Relaxed structures: Fm-3m Cu(111) on P63/m PrBr3(10-10)

13 cells of Cu(111) on 2 of PrBr3(10-10), with [13-4] along [0001]; the film is strained by +0.7% and −2.4% in the plane and +0.6% along its normal. The learned potential PET-MAD placed the film on the substrate, for up to three pairs of terminations. DFT then relaxed up to 6 Å on each side of the interface, with the rest of the substrate held and the rest of the film rigid, and the same atoms of each slab alone.

The interface (Br36Cu78Pr12), relaxed in r2SCAN+rVV10:
126
Lattice="-8.8832 0 0 -4.4416 -7.9343 0 0 0 46.08" pbc="T T F"
Br -7.769 -2.998 7.095
Br -3.328 -2.998 7.095
Br -12.209 -6.114 8.587
Br -7.768 -6.114 8.587
Pr -9.987 -3.942 8.899
Pr -5.546 -3.942 8.899
Br -5.549 -0.872 9.218
Br -1.107 -0.872 9.218
Br -7.77 -3.138 10.879
Br -3.329 -3.138 10.879
Pr -7.773 -0.021 11.18
Pr -3.332 -0.021 11.18
Br -9.995 -5.86 11.419
Br -5.553 -5.86 11.419
Br -5.552 -1.261 12.914
Br -1.11 -1.261 12.914
Br -12.214 -6.673 14.096
Br -7.773 -6.673 14.096
Br -7.773 -2.102 15.553
Br -3.331 -2.102 15.553
Pr -5.552 0 15.795
Pr -1.11 0 15.795
Br -9.994 -4.808 16.144
Br -5.552 -4.808 16.144
Br -12.214 -7.093 17.737
Br -7.773 -7.093 17.737
Pr -7.773 -3.967 18.086
Pr -3.331 -3.967 18.086
Br -5.552 -1.865 18.328
Br -1.11 -1.865 18.328
Br -9.994 -5.228 19.785
Br -5.552 -5.228 19.785
Br -7.773 -2.706 20.967
Br -3.331 -2.706 20.967
Br -7.769 -6.05 22.446
Br -12.213 -6.05 22.463
Pr -9.992 -3.953 22.675
Pr -5.55 -3.95 22.667
Br -5.557 -0.812 22.961
Br -1.1 -0.819 22.96
Br -7.761 -3.131 24.583
Br -3.338 -3.127 24.577
Pr -12.213 -7.918 24.941
Pr -7.763 -7.911 24.9
Br -9.983 -5.831 25.323
Br -5.547 -5.841 25.332
Br -5.534 -1.285 26.468
Br -1.124 -1.345 26.459
Cu -3.706 -6.391 28.728
Cu -10.207 -5.775 28.743
Cu -7.814 -5.184 28.74
Cu -6.451 -0.264 28.738
Cu -8.475 -7.589 28.776
Cu -6.114 -6.976 28.772
Cu -5.418 -4.578 28.773
Cu -3.031 -3.968 28.775
Cu -9.516 -3.373 28.803
Cu -7.139 -2.77 28.821
Cu -4.728 -2.149 28.805
Cu -2.35 -1.517 28.801
Cu -8.818 -0.88 28.766
Cu -12.3 -7.785 30.799
Cu -9.909 -7.178 30.811
Cu -7.511 -6.562 30.832
Cu -5.114 -5.962 30.823
Cu -11.609 -5.344 30.821
Cu -9.223 -4.742 30.824
Cu -6.83 -4.132 30.831
Cu -4.447 -3.514 30.822
Cu -2.051 -2.899 30.827
Cu -8.551 -2.278 30.821
Cu -6.153 -1.669 30.823
Cu -3.763 -1.065 30.82
Cu -1.368 -0.455 30.83
Cu -4.824 -7.373 32.88
Cu -11.323 -6.763 32.871
Cu -8.931 -6.151 32.876
Cu -6.535 -5.539 32.883
Cu -4.145 -4.926 32.873
Cu -10.638 -4.316 32.88
Cu -8.245 -3.704 32.874
Cu -5.856 -3.093 32.882
Cu -3.462 -2.487 32.88
Cu -1.071 -1.877 32.888
Cu -7.563 -1.265 32.879
Cu -5.168 -0.656 32.882
Cu -2.78 -0.049 32.882
Cu -8.619 -7.564 34.949
Cu -6.227 -6.954 34.949
Cu -3.836 -6.344 34.949
Cu -10.327 -5.733 34.949
Cu -7.935 -5.123 34.949
Cu -5.544 -4.513 34.949
Cu -3.152 -3.902 34.949
Cu -9.644 -3.292 34.949
Cu -7.252 -2.682 34.949
Cu -4.861 -2.071 34.949
Cu -2.469 -1.461 34.949
Cu -8.96 -0.851 34.949
Cu -6.569 -0.24 34.949
Cu -12.395 -7.757 36.991
Cu -10.004 -7.147 36.991
Cu -7.612 -6.536 36.991
Cu -5.22 -5.926 36.991
Cu -11.712 -5.316 36.991
Cu -9.32 -4.705 36.991
Cu -6.928 -4.095 36.991
Cu -4.537 -3.485 36.991
Cu -2.145 -2.874 36.991
Cu -8.637 -2.264 36.991
Cu -6.245 -1.653 36.991
Cu -3.854 -1.043 36.991
Cu -1.462 -0.433 36.991
Cu -4.893 -7.332 39.031
Cu -11.384 -6.721 39.031
Cu -8.992 -6.111 39.031
Cu -6.601 -5.501 39.031
Cu -4.209 -4.89 39.031
Cu -10.701 -4.28 39.031
Cu -8.309 -3.67 39.031
Cu -5.917 -3.059 39.031
Cu -3.526 -2.449 39.031
Cu -1.134 -1.839 39.031
Cu -7.626 -1.228 39.031
Cu -5.234 -0.618 39.031
Cu -2.843 -0.008 39.031

The strained slab of Fm-3m Cu(111) alone (Cu78), relaxed in r2SCAN+rVV10:
78
Lattice="-8.8832 0 0 -4.4416 -7.9343 0 0 0 24" pbc="T T F"
Cu -8.492 -7.607 6.841
Cu -6.1 -6.996 6.841
Cu -3.709 -6.386 6.841
Cu -10.2 -5.776 6.84
Cu -7.809 -5.165 6.841
Cu -5.417 -4.555 6.841
Cu -3.025 -3.945 6.841
Cu -9.517 -3.334 6.84
Cu -7.125 -2.724 6.841
Cu -4.734 -2.114 6.841
Cu -2.342 -1.503 6.841
Cu -8.834 -0.893 6.841
Cu -6.442 -0.283 6.841
Cu -12.287 -7.773 8.896
Cu -9.896 -7.162 8.895
Cu -7.504 -6.552 8.896
Cu -5.112 -5.942 8.896
Cu -11.604 -5.332 8.896
Cu -9.212 -4.721 8.895
Cu -6.821 -4.111 8.896
Cu -4.429 -3.501 8.896
Cu -2.038 -2.89 8.895
Cu -8.529 -2.28 8.896
Cu -6.137 -1.67 8.896
Cu -3.746 -1.059 8.895
Cu -1.354 -0.449 8.896
Cu -4.817 -7.35 10.954
Cu -11.309 -6.739 10.954
Cu -8.917 -6.129 10.953
Cu -6.526 -5.519 10.954
Cu -4.134 -4.908 10.954
Cu -10.626 -4.298 10.954
Cu -8.234 -3.688 10.954
Cu -5.842 -3.077 10.954
Cu -3.451 -2.467 10.953
Cu -1.059 -1.857 10.954
Cu -7.551 -1.246 10.954
Cu -5.159 -0.636 10.954
Cu -2.768 -0.026 10.954
Cu -8.6 -7.542 13.023
Cu -6.209 -6.932 13.023
Cu -3.817 -6.321 13.023
Cu -10.309 -5.711 13.023
Cu -7.917 -5.101 13.023
Cu -5.525 -4.49 13.023
Cu -3.134 -3.88 13.023
Cu -9.625 -3.27 13.023
Cu -7.234 -2.659 13.023
Cu -4.842 -2.049 13.023
Cu -2.45 -1.439 13.023
Cu -8.942 -0.828 13.023
Cu -6.55 -0.218 13.023
Cu -12.377 -7.735 15.066
Cu -9.985 -7.124 15.066
Cu -7.593 -6.514 15.066
Cu -5.202 -5.904 15.066
Cu -11.693 -5.293 15.066
Cu -9.302 -4.683 15.066
Cu -6.91 -4.073 15.066
Cu -4.518 -3.462 15.066
Cu -2.127 -2.852 15.066
Cu -8.618 -2.241 15.066
Cu -6.227 -1.631 15.066
Cu -3.835 -1.021 15.066
Cu -1.444 -0.41 15.066
Cu -7.266 -7.92 17.105
Cu -4.874 -7.309 17.105
Cu -11.366 -6.699 17.105
Cu -8.974 -6.089 17.105
Cu -6.582 -5.478 17.105
Cu -4.191 -4.868 17.105
Cu -10.682 -4.258 17.105
Cu -8.291 -3.647 17.105
Cu -5.899 -3.037 17.105
Cu -3.507 -2.427 17.105
Cu -1.116 -1.816 17.105
Cu -7.607 -1.206 17.105
Cu -5.216 -0.596 17.105
